Relaxed structures from a DFT study of randomly placed Cu atoms on Ru sites in RuAl (Pm-3m); 11.8 per 100 lattice sites, or 24% of the Ru sites

They can include metastable forms, forms that only their symmetry keeps from distorting, and reference structures, such as a clean host or a free molecule. Many lattices were held, and may come from another functional. Learned potentials proposed many of the starting structures, and made any amorphous part.

A periodic cell (106 Al, 25 Cu and 81 Ru atoms), relaxed in PBEsol with the lattice free:
212
Lattice="0.0027 -11.932 5.9314 2.9693 -5.958 -11.8453 14.8551 2.9786 2.9636" pbc="T T T"
Ru 2.98 -5.915 -11.761
Al 4.506 -7.408 -10.375
Al 10.432 -4.483 -10.336
Cu 2.977 -8.934 -8.88
Ru 5.903 -8.942 -8.861
Ru 8.915 -5.952 -8.933
Ru 11.897 -5.968 -8.897
Ru 2.887 -5.975 -8.801
Ru 5.891 -5.967 -8.768
Al 7.495 -7.465 -7.475
Al 16.338 -4.474 -7.456
Al 4.481 -13.443 -7.424
Al 4.484 -10.474 -7.438
Al 7.431 -10.45 -7.437
Al 10.38 -10.362 -7.426
Al 10.395 -7.452 -7.436
Al 4.468 -7.447 -7.413
Al 13.331 -7.406 -7.409
Al 4.439 -4.495 -7.401
Al 7.459 -4.489 -7.448
Al 10.433 -4.515 -7.431
Al 13.326 -4.504 -7.433
Ru 8.876 -8.964 -5.961
Ru 11.958 -8.993 -5.95
Ru 3.004 -8.904 -5.968
Ru 5.947 -14.895 -5.866
Ru 8.955 -11.99 -5.93
Cu 2.995 -11.912 -5.919
Ru 5.933 -11.883 -5.918
Cu 11.84 -11.933 -5.913
Cu 5.945 -8.99 -5.937
Cu 14.858 -8.886 -5.868
Ru 17.737 -8.906 -5.891
Cu 2.935 -5.97 -5.94
Cu 6.024 -5.981 -5.899
Ru 11.887 -5.981 -5.912
Ru 8.865 -5.915 -5.933
Ru 14.9 -5.938 -5.88
Ru 3.019 -3.084 -5.893
Cu 8.982 -3.003 -5.921
Ru 11.911 -3.007 -5.88
Cu 14.84 -2.989 -5.934
Cu 5.875 -2.933 -5.895
Ru 2.939 -14.825 -5.825
Al 10.397 -10.37 -4.454
Al 4.5 -16.42 -4.409
Al 7.388 -16.422 -4.384
Al 13.355 -13.475 -4.403
Al 4.544 -13.399 -4.408
Al 7.372 -13.419 -4.412
Al 10.406 -13.444 -4.388
Al 16.356 -10.468 -4.437
Al 4.478 -10.443 -4.381
Al 7.444 -10.448 -4.441
Al 13.367 -10.405 -4.421
Al 4.462 -7.491 -4.409
Al 7.492 -7.472 -4.401
Al 10.404 -7.472 -4.442
Al 13.319 -7.451 -4.437
Al 16.348 -7.431 -4.426
Al 4.439 -4.483 -4.411
Al 7.452 -4.495 -4.38
Al 10.446 -4.526 -4.393
Al 13.315 -4.504 -4.425
Al 16.309 -4.469 -4.409
Al 1.446 -4.432 -4.415
Al 10.465 -1.459 -4.405
Al 16.311 -1.477 -4.419
Al 13.313 -1.438 -4.419
Ru 2.988 -11.988 -3.013
Cu 8.935 -11.934 -2.954
Ru 11.902 -11.905 -3.037
Ru 8.922 -9.014 -2.957
Ru 11.925 -8.951 -2.971
Ru 14.93 -8.961 -3.015
Ru 2.971 -8.935 -3.001
Ru 5.963 -8.927 -3.006
Ru 8.915 -5.996 -2.967
Cu 14.86 -6.038 -2.973
Ru 5.868 -5.934 -3.029
Ru 8.909 -2.98 -3.028
Ru 5.882 -2.919 -2.982
Cu 2.98 -14.894 -2.943
Ru 8.89 -14.851 -2.923
Ru 11.857 -14.894 -2.934
Ru 14.845 -14.868 -2.892
Ru 5.989 -11.91 -2.93
Cu 14.846 -11.936 -2.931
Cu 2.941 -6.04 -2.929
Ru 11.936 -5.978 -2.917
Ru 11.948 -2.981 -2.879
Cu 2.965 -2.912 -2.939
Cu 14.778 -2.935 -2.902
Ru 5.901 -14.914 -2.837
Al 7.392 -13.407 -1.458
Al 10.48 -13.424 -1.464
Al 13.288 -13.426 -1.474
Al 16.378 -13.438 -1.481
Al 4.461 -13.349 -1.463
Al 1.484 -10.45 -1.502
Al 4.46 -10.431 -1.471
Al 10.454 -10.411 -1.458
Al 1.419 -7.505 -1.467
Al 4.494 -7.504 -1.456
Al 7.421 -7.461 -1.473
Al 10.406 -7.468 -1.473
Al 4.461 -4.506 -1.475
Al 7.46 -4.498 -1.513
Al 10.364 -4.525 -1.516
Al 13.359 -4.526 -1.459
Al 16.326 -4.515 -1.457
Al 7.506 -1.483 -1.487
Al 10.367 -1.471 -1.538
Al 13.377 -1.416 -1.458
Al 7.405 -10.407 -1.437
Al 13.335 -10.408 -1.441
Al 16.304 -10.418 -1.442
Al 13.334 -7.504 -1.432
Al 16.362 -7.469 -1.429
Al 1.435 -4.477 -1.442
Al 1.454 -1.424 -1.426
Al 4.445 -1.429 -1.441
Ru 8.934 -12.009 -0.061
Ru 14.897 -12.016 -0.054
Ru 2.951 -5.978 -0.087
Ru 14.85 -5.975 -0.074
Ru 3.008 -2.978 -0.067
Ru 5.984 0.035 -0.069
Ru 2.97 -11.98 -0.016
Ru 11.901 -11.93 -0.005
Ru 2.943 -8.954 -0.038
Ru 8.936 -8.968 -0.02
Ru 14.866 -8.973 -0.027
Ru 5.939 -8.946 0.042
Ru 11.874 -8.936 0.046
Ru 8.894 -5.974 0.008
Ru 5.935 -5.916 0.044
Ru 11.868 -5.927 0.041
Cu 5.956 -2.971 -0.017
Ru 8.98 -2.966 -0.027
Cu 11.879 -3.033 -0.025
Ru 14.833 -2.978 -0.049
Ru 3.002 0.017 0.009
Ru 8.975 0.038 -0.032
Ru 14.874 0.013 0.016
Cu 11.888 0.087 0.029
Ru 5.968 -11.955 0.079
Al 4.398 -10.42 1.444
Al 4.394 -7.489 1.449
Al 1.513 -4.515 1.433
Al 1.447 -13.388 1.453
Al 4.412 -13.373 1.463
Al 7.471 -13.408 1.489
Al 1.483 -10.444 1.481
Al 7.473 -10.415 1.451
Al 10.406 -10.441 1.491
Al 13.373 -10.443 1.489
Al 16.317 -10.437 1.495
Al 1.475 -7.474 1.474
Al 7.45 -7.489 1.453
Al 10.378 -7.444 1.508
Al 13.369 -7.445 1.483
Al 4.365 -4.49 1.451
Al 7.513 -4.467 1.459
Al 10.336 -4.542 1.489
Al 13.42 -4.547 1.476
Al 7.482 -1.461 1.47
Al 10.348 -1.456 1.475
Al 4.422 -1.443 1.495
Al 13.45 -1.445 1.493
Al 10.365 1.536 1.526
Al 13.419 1.547 1.542
Ru 5.936 -3.041 2.843
Ru 14.884 -11.97 2.947
Ru 8.893 -11.923 2.929
Ru 14.861 -8.942 2.935
Cu 5.935 -5.98 2.937
Ru 8.967 -2.992 2.945
Cu 11.887 -2.977 2.92
Ru 11.901 -0.056 2.926
Ru 2.991 -11.969 2.962
Cu 5.946 -11.917 2.968
Ru 2.966 -8.969 2.972
Ru 5.914 -8.978 3.004
Ru 8.881 -8.937 2.956
Ru 11.894 -8.926 2.976
Ru 2.965 -5.965 2.953
Ru 14.842 -5.992 2.98
Ru 11.862 -5.889 3.046
Ru 14.776 -2.992 2.966
Ru 14.892 0.018 3.029
Ru 11.895 -11.902 3.064
Ru 8.846 -5.975 3.057
Al 7.488 -10.432 4.431
Al 10.369 -10.369 4.414
Al 13.419 -10.387 4.433
Al 4.385 -7.468 4.435
Al 7.41 -7.512 4.406
Al 10.397 -7.503 4.406
Al 13.411 -7.503 4.428
Al 10.377 -4.474 4.427
Al 13.416 -4.5 4.447
Al 13.383 -1.464 4.411
Al 1.482 -10.43 4.474
Al 4.394 -10.435 4.458
Cu 5.924 -8.952 5.946
Ru 8.875 -8.889 5.936
Ru 14.865 -8.948 5.946
Cu 11.925 -6.044 5.898
Ru 11.875 -8.923 5.965
Ru 14.795 -5.955 5.973
Al 13.428 -7.503 7.447

A periodic cell (106 Al, 25 Cu and 81 Ru atoms), relaxed in PBEsol with the lattice free:
212
Lattice="-2.9846 5.9219 -11.9058 2.9826 -11.8442 -5.9527 -14.9248 -2.9634 -0.0009" pbc="T T T"
Al -13.459 -7.397 -16.414
Al -10.367 -7.399 -16.428
Al -7.523 -7.441 -16.388
Al -4.476 -7.432 -16.424
Al -1.565 -4.475 -16.403
Al -7.441 -4.413 -16.409
Al -4.452 -4.396 -16.362
Cu -11.918 -8.953 -14.889
Ru -9.038 -8.867 -14.889
Ru -3.075 -6.015 -14.879
Cu -15.019 -5.941 -14.924
Cu -11.824 -5.941 -14.877
Ru -8.919 -5.85 -14.883
Ru 0.029 -5.833 -14.882
Ru -14.871 -3.077 -14.852
Ru -6.008 -3.031 -14.869
Cu -11.984 -2.898 -14.882
Cu -5.973 -5.928 -14.823
Cu -8.898 -2.972 -14.842
Ru -2.963 -3.006 -14.839
Al -13.468 -10.399 -13.36
Al -10.407 -10.442 -13.352
Al -13.41 -7.465 -13.402
Al -7.511 -7.455 -13.351
Al -13.425 -4.484 -13.407
Al -1.58 -4.537 -13.399
Al -4.461 -1.489 -13.369
Al -1.557 -1.486 -13.407
Al -16.459 -1.44 -13.444
Al -13.472 -1.387 -13.432
Al -10.428 -1.415 -13.375
Al -7.412 -1.442 -13.353
Al -7.444 1.448 -13.361
Al -4.435 1.431 -13.368
Al -4.483 -7.454 -13.303
Al -10.387 -7.415 -13.337
Al -1.46 -7.367 -13.348
Al -10.426 -4.464 -13.326
Al -7.445 -4.446 -13.292
Al -4.448 -4.44 -13.321
Ru -2.96 -9 -11.961
Ru -11.914 -8.917 -11.958
Ru -12.03 -5.944 -11.966
Ru -12 -2.954 -12.002
Ru -8.979 -2.934 -11.955
Ru -8.941 3.02 -11.979
Ru -5.981 -9.001 -11.916
Ru -8.959 -8.919 -11.89
Ru 0 -8.9 -11.901
Cu -14.943 -6.02 -11.891
Ru -5.991 -5.975 -11.921
Ru -3.015 -5.985 -11.877
Ru -8.96 -5.935 -11.894
Ru 0.002 -5.852 -11.909
Ru -5.944 -2.963 -11.889
Cu -14.927 -2.91 -11.931
Ru -14.969 -0.017 -11.931
Ru -11.952 -0.035 -11.934
Ru -8.94 0.034 -11.909
Ru -5.944 0.021 -11.89
Ru -2.897 -0.003 -11.899
Ru -11.937 2.944 -11.936
Ru -5.965 2.96 -11.94
Ru -3.016 2.971 -11.935
Ru -2.872 -2.978 -11.82
Ru -14.926 2.946 -11.812
Al -13.459 -10.323 -10.464
Al -13.376 -4.454 -10.499
Al -10.438 -4.473 -10.477
Al -10.42 -1.433 -10.473
Al -13.398 1.422 -10.457
Al -4.468 4.494 -10.468
Al -10.404 -10.372 -10.416
Al -7.524 -10.341 -10.392
Al -4.457 -10.326 -10.413
Al -13.329 -7.496 -10.411
Al -4.495 -7.458 -10.408
Al -10.449 -7.425 -10.403
Al -7.471 -7.438 -10.398
Al -1.481 -7.407 -10.416
Al -4.517 -4.493 -10.44
Al -1.545 -4.545 -10.403
Al -7.468 -4.439 -10.415
Al -1.498 -1.459 -10.415
Al -13.452 -1.41 -10.449
Al -7.456 -1.448 -10.417
Al -4.487 -1.443 -10.448
Al -16.48 1.458 -10.446
Al -10.46 1.494 -10.432
Al -7.473 1.488 -10.44
Al -4.433 1.465 -10.447
Al -1.534 1.528 -10.386
Cu -14.846 -5.922 -8.992
Ru -14.844 -3.056 -9.026
Cu -11.946 -2.962 -9.04
Ru -9.022 -2.945 -8.966
Ru -8.939 3.068 -8.961
Ru -8.905 -11.862 -8.89
Cu -11.952 -11.827 -8.904
Cu -5.969 -11.834 -8.861
Ru -11.931 -8.962 -8.857
Ru -5.983 -8.979 -8.923
Ru -8.967 -8.89 -8.88
Ru -2.962 -8.903 -8.94
Ru 0.075 -8.877 -8.95
Ru -8.971 -5.915 -8.877
Ru -5.978 -5.931 -8.931
Ru 0.002 -5.835 -8.933
Cu -3.033 -2.977 -8.925
Ru -5.935 -2.924 -8.93
Ru -11.943 -0.06 -8.93
Ru -2.96 -0.053 -8.931
Ru -14.944 0.013 -8.936
Ru -8.95 0.048 -8.896
Ru -5.948 0.079 -8.861
Cu -5.947 2.971 -8.936
Ru -3.039 3.005 -8.939
Ru -11.988 -5.876 -8.843
Ru -3.01 -5.887 -8.844
Al -1.462 -10.312 -7.484
Al -13.422 -7.434 -7.464
Al -10.435 -7.42 -7.483
Al -7.431 -7.423 -7.471
Al -4.517 -7.439 -7.473
Al -1.446 -7.419 -7.486
Al -13.432 -4.423 -7.452
Al -10.415 -4.421 -7.491
Al -7.442 -4.391 -7.486
Al -1.47 -4.448 -7.468
Al -10.45 -1.483 -7.518
Al -7.479 -1.507 -7.515
Al -10.511 1.519 -7.506
Al -7.498 1.507 -7.483
Al -1.48 1.477 -7.453
Al -10.4 -13.334 -7.389
Al -10.356 -10.376 -7.402
Al 1.427 -10.386 -7.401
Al -7.514 -10.31 -7.361
Al -4.45 -10.28 -7.435
Al 1.413 -7.377 -7.436
Al -4.565 -4.432 -7.442
Al -4.469 -1.487 -7.447
Al -13.467 -1.445 -7.448
Al -1.485 -1.445 -7.438
Al -4.369 1.472 -7.449
Ru -11.952 -14.75 -5.951
Ru -11.953 -11.78 -5.986
Ru -5.894 -11.803 -5.993
Cu -2.991 -11.832 -6.037
Ru -0.114 -11.842 -5.951
Cu -11.932 -8.933 -5.952
Cu -11.985 -5.882 -5.961
Cu -8.917 -5.913 -5.97
Ru -5.977 -5.893 -5.959
Cu -2.968 -5.93 -5.964
Ru 0.018 -5.819 -5.957
Ru -14.821 -3.034 -5.993
Ru -2.944 -3.036 -5.969
Ru -9.033 -2.939 -5.968
Ru -2.984 -0.05 -5.962
Cu -9.037 -0.004 -6.013
Cu -5.938 -0.003 -5.955
Ru -5.981 -8.851 -5.897
Ru -2.977 -8.853 -5.949
Ru 0 -8.84 -5.947
Cu -0.049 -2.951 -5.894
Cu -11.927 -2.937 -5.892
Ru -5.975 -2.88 -5.897
Ru -11.861 -0.091 -5.931
Ru -14.909 -0.034 -5.891
Ru -8.938 -11.818 -5.837
Ru -9.006 -8.774 -5.818
Al -10.456 -10.398 -4.472
Al -7.414 -10.349 -4.49
Al -7.382 -7.361 -4.461
Al -4.466 -7.394 -4.459
Al 1.42 -7.407 -4.464
Al -4.513 -4.456 -4.483
Al -7.465 -4.429 -4.489
Al -7.529 -1.489 -4.508
Al -4.429 -1.484 -4.479
Al -1.488 -1.41 -4.464
Al -1.52 1.436 -4.511
Al -13.465 -7.439 -4.399
Al -10.514 -7.379 -4.447
Al -1.465 -7.436 -4.416
Al -1.464 -4.479 -4.432
Al -13.468 -4.386 -4.369
Al -10.431 -4.408 -4.403
Al -13.411 -1.467 -4.428
Al -10.457 -1.499 -4.392
Al -4.431 1.485 -4.435
Ru -8.939 -5.959 -3.067
Ru -11.97 -5.946 -3.091
Ru -5.961 -5.899 -2.979
Ru -2.996 -5.883 -3.024
Ru 0.004 -5.931 -2.979
Ru -11.936 -2.964 -2.957
Cu -6.019 -2.953 -2.974
Cu -2.912 -2.98 -2.987
Ru -14.946 -2.866 -2.981
Ru -8.924 -2.918 -2.991
Ru -0.07 -2.925 -3.015
Ru -6.062 -0.091 -3.007
Ru -3.032 -0.059 -2.975
Al -10.462 -4.462 -1.493
Al -7.499 -4.482 -1.471
Al -13.458 -4.413 -1.487
Al -7.511 -1.514 -1.454
Al -4.445 -1.493 -1.506
Al -1.472 -1.41 -1.452
Al -10.477 -1.513 -1.414

A periodic cell (106 Al, 25 Cu and 81 Ru atoms), relaxed in PBEsol with the lattice free:
212
Lattice="0.0043 -5.9256 11.8812 -8.9646 8.8933 5.9399 -11.9493 -8.8871 -2.9739" pbc="T T T"
Al -13.442 -7.441 -1.457
Al -10.387 -7.445 -1.469
Ru -14.85 -5.902 -0.081
Cu -11.936 -5.903 0.024
Ru -8.966 -2.866 0.027
Ru -5.962 -2.823 0.002
Ru -11.962 -8.826 0.082
Ru -9.024 -5.869 0.073
Al -16.375 -4.389 1.437
Al -7.422 -4.383 1.448
Al -13.491 -7.409 1.453
Al -10.407 -7.424 1.469
Al -13.523 -4.377 1.489
Al -10.444 -4.376 1.508
Al -4.522 -4.416 1.521
Al -13.431 -1.519 1.462
Al -10.53 -1.526 1.538
Al -1.449 -1.516 1.53
Al -7.473 -1.519 1.559
Al -4.467 -1.546 1.577
Al -4.485 1.501 1.591
Ru -14.974 -6.021 2.938
Cu -14.952 0.007 2.948
Ru -8.982 0.055 2.866
Cu -11.878 -8.902 2.962
Ru -8.974 -8.805 2.97
Cu -12.045 -5.873 3.031
Cu -8.882 -5.92 2.959
Ru -5.97 -5.934 2.963
Ru -17.882 -2.975 2.972
Ru -8.986 -3.021 2.995
Ru -6.001 -2.984 3.001
Ru -2.968 -3.009 2.956
Ru -14.955 -2.923 2.982
Ru -17.882 -0.012 2.968
Ru -5.988 -0.004 3.021
Ru -2.992 -0.018 2.961
Ru -12.007 0.058 3.002
Cu -8.939 2.983 2.953
Ru -11.978 -3.038 3.053
Ru -6.002 2.991 3.055
Al -4.482 -1.55 4.394
Al -7.527 -1.522 4.425
Al -1.472 -1.535 4.418
Al -10.441 -1.445 4.416
Al -7.497 1.461 4.42
Al -4.465 1.5 4.371
Al -13.422 -10.445 4.516
Al -10.404 -10.41 4.467
Al -13.488 -7.397 4.507
Al -10.42 -7.402 4.498
Al -7.408 -7.418 4.487
Al -16.396 -4.416 4.495
Al -13.568 -4.438 4.478
Al -10.415 -4.442 4.475
Al -7.421 -4.424 4.5
Al -4.458 -4.441 4.474
Al -19.413 -1.46 4.474
Al -16.444 -1.488 4.5
Al -13.453 -1.482 4.463
Al -10.444 1.437 4.458
Al -16.464 1.528 4.497
Al -13.471 1.501 4.491
Al -13.517 4.508 4.452
Al -10.435 4.512 4.467
Al -7.481 4.531 4.462
Ru -11.947 -8.909 5.825
Ru -11.962 -5.88 5.849
Ru -14.965 -8.913 5.856
Ru -8.948 -8.888 5.907
Ru -8.947 -5.906 5.909
Ru -17.919 -2.964 5.916
Cu -6.012 -0.055 5.923
Ru -14.918 0.012 5.892
Ru -8.926 0.013 5.914
Cu -3.02 -0.011 5.939
Ru -14.916 3.017 5.907
Ru -8.961 2.983 5.879
Cu -5.975 3.005 5.922
Ru -8.959 5.972 5.946
Ru -11.921 -11.935 6.009
Ru -14.966 -5.926 5.986
Ru -5.935 -5.922 5.987
Ru -14.9 -2.947 5.979
Cu -11.944 -2.95 5.952
Ru -9.024 -2.947 5.982
Ru -5.977 -2.903 5.966
Ru -2.984 -2.847 5.96
Ru -17.917 0.018 5.952
Ru -11.968 0.02 5.974
Cu -11.947 2.976 5.978
Ru -11.966 5.906 5.951
Al -16.494 -7.44 7.343
Al -13.451 -10.32 7.363
Al -10.397 -10.324 7.387
Al -13.408 -7.453 7.358
Al -10.451 -7.416 7.389
Al -7.499 -7.426 7.376
Al -4.426 -7.437 7.384
Al -13.439 -4.451 7.425
Al -10.451 -4.513 7.415
Al -16.472 -4.423 7.396
Al -7.476 -4.44 7.353
Al -4.427 -4.411 7.403
Al -19.366 -1.499 7.409
Al -16.419 -1.466 7.422
Al -13.504 -1.471 7.437
Al -7.517 -1.514 7.431
Al -10.425 -1.424 7.385
Al -16.377 1.472 7.382
Al -13.51 1.497 7.42
Al -10.408 1.463 7.36
Al -7.511 1.459 7.396
Al -10.43 4.502 7.41
Al -7.477 4.53 7.391
Al -1.553 -4.381 7.466
Al -4.5 -1.562 7.499
Al -4.5 1.504 7.481
Ru -11.881 -2.895 8.841
Ru -6.024 -0.034 8.789
Ru -6.085 2.966 8.825
Ru -11.985 -14.704 8.891
Cu -11.885 -11.847 8.866
Ru -8.954 -11.835 8.948
Ru -11.956 -8.976 8.871
Ru -14.952 -8.846 8.857
Ru -8.958 -8.838 8.91
Ru -5.967 -8.837 8.877
Ru -17.98 -5.935 8.866
Cu -14.944 -5.944 8.895
Ru -11.957 -5.936 8.868
Cu -5.977 -5.937 8.852
Ru -6.047 -3.057 8.928
Cu -8.982 -2.975 8.935
Ru -17.888 -2.927 8.911
Ru -14.907 -0.007 8.918
Cu -11.948 0.007 8.885
Ru -9.008 0.007 8.918
Ru -11.847 2.895 8.853
Cu -8.969 2.977 8.856
Ru -8.939 5.885 8.948
Ru -2.986 -5.956 8.987
Ru -8.886 -5.853 8.996
Ru -14.906 -3.03 8.972
Ru -2.995 -2.987 9.033
Al -4.543 -1.46 10.349
Al -13.476 -10.281 10.365
Al -10.38 -10.3 10.386
Al -7.461 -10.309 10.403
Al -4.442 -7.476 10.362
Al -16.473 -7.428 10.392
Al -13.405 -7.445 10.384
Al -10.508 -7.442 10.354
Al -7.471 -7.437 10.381
Al -16.507 -4.455 10.371
Al -13.363 -4.457 10.376
Al -10.534 -4.453 10.394
Al -4.486 -4.452 10.384
Al -19.346 -4.383 10.398
Al -1.527 -4.441 10.408
Al -13.444 -1.486 10.378
Al -7.447 -1.484 10.427
Al -16.436 -1.45 10.371
Al -7.421 1.42 10.358
Al -13.45 1.521 10.413
Al -10.471 1.469 10.423
Al -10.503 4.501 10.409
Al -7.411 4.506 10.406
Al -7.445 -4.444 10.462
Al -10.436 -1.483 10.453
Ru -14.933 -8.835 11.847
Ru -17.97 -5.93 11.849
Ru -14.96 -5.86 11.832
Ru -11.962 -0.009 11.817
Ru -5.946 -0.025 11.845
Ru -11.939 -8.974 11.89
Ru -11.953 -5.962 11.88
Cu -2.937 -6.007 11.889
Cu -9.025 -5.923 11.885
Ru -5.928 -3.069 11.914
Cu -14.94 -2.977 11.876
Ru -8.969 -3.031 11.926
Ru -17.873 -2.943 11.91
Ru -11.964 -2.947 11.902
Cu -3.054 -2.894 11.902
Ru -14.926 -0.033 11.868
Ru -8.948 0.06 11.86
Ru -11.854 2.987 11.901
Cu -8.952 2.97 11.916
Ru -8.957 5.888 11.907
Cu -5.893 -5.947 11.965
Al -16.448 -7.417 13.309
Al -13.427 -4.484 13.306
Al -10.535 -4.457 13.347
Al -7.43 -1.458 13.322
Al -13.455 -1.424 13.342
Al -10.443 -1.426 13.308
Al -16.484 -4.455 13.364
Al -19.308 -4.446 13.388
Al -7.408 -4.429 13.414
Al -16.454 -1.428 13.398
Al -4.506 -1.429 13.396
Al -10.51 1.42 13.376
Al -7.41 1.424 13.355
Ru -14.885 -3.01 14.78
Cu -12.014 -2.95 14.814
Ru -8.959 0.016 14.82
Ru -11.94 -0.084 14.855
Ru -5.999 -0.012 14.863
Cu -8.95 2.964 14.898
Al -10.445 1.418 16.342
Al -7.436 1.467 16.376
